Relaxed structures: I4/mmm In(101) on P-3m1 MgI2(0001)

12 cells of In(101) on 7 of MgI2(0001), with [13-1] along [5-4-10]; the film is strained by −4.0% and −4.6% in the plane and +6.7% along its normal. The learned potential PET-MAD placed the film on the substrate, for up to three pairs of terminations. DFT then relaxed up to 6 Å on each side of the interface, with the rest of the substrate held and the rest of the film rigid, and the same atoms of each slab alone.

The interface (I42In60Mg21), relaxed in r2SCAN+rVV10:
123
Lattice="-2.0777 10.7959 0 -8.3107 -7.1972 0 0 0 46.08" pbc="T T F"
I -8.313 -2.403 7.045
I -4.158 -2.403 7.045
I -6.236 1.196 7.045
I -2.08 1.196 7.045
I -8.313 4.794 7.045
I -4.158 4.794 7.045
I -2.081 8.393 7.045
Mg -6.238 -3.604 8.699
Mg -8.316 -0.006 8.699
Mg -4.16 -0.006 8.699
Mg -0.005 -0.006 8.699
Mg -6.238 3.593 8.699
Mg -2.083 3.593 8.699
Mg -4.16 7.192 8.699
I -8.316 -4.802 10.36
I -6.238 -1.204 10.36
I -2.083 -1.204 10.36
I -8.316 2.395 10.36
I -4.16 2.395 10.36
I -6.238 5.993 10.36
I -2.083 5.993 10.36
I -8.311 -2.399 13.88
I -4.155 -2.399 13.88
I -6.233 1.2 13.88
I -2.078 1.199 13.88
I -8.311 4.798 13.88
I -4.155 4.798 13.88
I -2.078 8.397 13.88
Mg -6.233 -3.599 15.546
Mg -8.311 0 15.546
Mg -4.155 0 15.546
Mg 0 0 15.546
Mg -6.233 3.599 15.546
Mg -2.078 3.599 15.546
Mg -4.155 7.197 15.546
I -8.311 -4.798 17.211
I -6.233 -1.199 17.211
I -2.078 -1.2 17.211
I -8.311 2.399 17.211
I -4.155 2.399 17.211
I -6.233 5.998 17.211
I -2.078 5.998 17.211
I -8.31 -2.4 20.679
I -4.153 -2.402 20.678
I -6.23 1.198 20.68
I -2.078 1.199 20.68
I -8.309 4.796 20.678
I -4.153 4.798 20.679
I -2.075 8.397 20.68
Mg -6.233 -3.6 22.341
Mg -8.307 0 22.342
Mg -4.154 -0.006 22.343
Mg 0 0.001 22.343
Mg -6.232 3.598 22.341
Mg -2.077 3.598 22.343
Mg -4.152 7.197 22.342
I -8.309 -4.798 24.009
I -6.234 -1.203 24.009
I -2.076 -1.202 24.011
I -8.309 2.399 24.008
I -4.156 2.395 24.008
I -6.232 5.999 24.008
I -2.074 5.997 24.009
In -7.27 -6.072 27.738
In -6.234 -3.07 27.713
In -3.125 -2.462 27.746
In -8.31 -0.659 27.711
In -5.179 -0.059 27.733
In -2.072 0.549 27.744
In -1.043 3.549 27.733
In -2.083 8.932 27.737
In -7.259 2.325 27.759
In -4.149 2.948 27.785
In -6.239 5.322 27.777
In -3.132 5.945 27.767
In -7.582 -4.259 30.546
In -6.543 -1.265 30.538
In -4.468 -3.658 30.562
In -3.425 -0.663 30.558
In -0.309 -0.064 30.561
In -8.621 1.132 30.556
In -5.505 1.728 30.575
In -2.384 2.334 30.57
In -7.585 4.133 30.575
In -4.466 4.734 30.588
In -1.346 5.334 30.553
In -3.427 7.736 30.567
In -5.802 -4.812 33.376
In -7.88 -2.413 33.376
In -4.763 -1.814 33.376
In -1.646 -1.214 33.376
In -6.841 0.586 33.376
In -3.724 1.185 33.376
In -0.608 1.785 33.376
In -8.918 2.985 33.376
In -5.802 3.584 33.376
In -2.685 4.184 33.376
In -4.763 6.583 33.376
In -1.647 7.183 33.376
In -7.165 -6.002 36.21
In -6.126 -3.003 36.21
In -3.009 -2.403 36.21
In -8.203 -0.604 36.21
In -5.087 -0.004 36.21
In -1.97 0.596 36.21
In -7.165 2.395 36.21
In -4.048 2.995 36.21
In -0.932 3.595 36.21
In -6.126 5.394 36.21
In -3.009 5.994 36.21
In -1.97 8.993 36.21
In -7.491 -4.181 39.041
In -4.374 -3.581 39.041
In -6.452 -1.182 39.041
In -3.335 -0.582 39.041
In -0.219 0.017 39.041
In -8.529 1.217 39.041
In -5.413 1.817 39.041
In -2.296 2.416 39.041
In -7.491 4.216 39.041
In -4.374 4.816 39.041
In -1.258 5.415 39.041
In -3.335 7.814 39.041

The strained slab of I4/mmm In(101) alone (In60), relaxed in r2SCAN+rVV10:
60
Lattice="-2.0777 10.7959 0 -8.3107 -7.1972 0 0 0 25.6" pbc="T T F"
In -7.264 -6.044 7.137
In -6.226 -3.045 7.137
In -3.109 -2.446 7.137
In -8.303 -0.646 7.137
In -5.187 -0.047 7.137
In -2.07 0.553 7.137
In -7.264 2.352 7.137
In -4.148 2.952 7.137
In -1.031 3.552 7.137
In -6.226 5.351 7.137
In -3.109 5.951 7.137
In -2.07 8.95 7.137
In -7.598 -4.234 9.968
In -4.481 -3.635 9.968
In -6.559 -1.236 9.968
In -3.443 -0.636 9.968
In -0.326 -0.036 9.968
In -8.637 1.163 9.968
In -5.52 1.763 9.968
In -2.404 2.363 9.968
In -7.598 4.162 9.968
In -4.481 4.762 9.968
In -1.365 5.362 9.968
In -3.443 7.761 9.968
In -5.852 -4.817 12.799
In -7.93 -2.418 12.799
In -4.813 -1.818 12.799
In -1.697 -1.218 12.799
In -6.891 0.581 12.799
In -3.775 1.181 12.799
In -0.658 1.781 12.799
In -8.969 2.98 12.799
In -5.852 3.58 12.799
In -2.736 4.18 12.799
In -4.813 6.579 12.799
In -1.697 7.179 12.799
In -7.215 -6.006 15.633
In -6.176 -3.007 15.633
In -3.06 -2.407 15.633
In -8.254 -0.608 15.633
In -5.137 -0.008 15.633
In -2.021 0.592 15.633
In -7.215 2.391 15.633
In -4.098 2.991 15.633
In -0.982 3.59 15.633
In -6.176 5.39 15.633
In -3.06 5.989 15.633
In -2.021 8.988 15.633
In -7.541 -4.186 18.463
In -4.425 -3.586 18.463
In -6.502 -1.187 18.463
In -3.386 -0.587 18.463
In -0.269 0.013 18.463
In -8.58 1.212 18.463
In -5.463 1.812 18.463
In -2.347 2.412 18.463
In -7.541 4.211 18.463
In -4.425 4.811 18.463
In -1.308 5.411 18.463
In -3.386 7.81 18.463
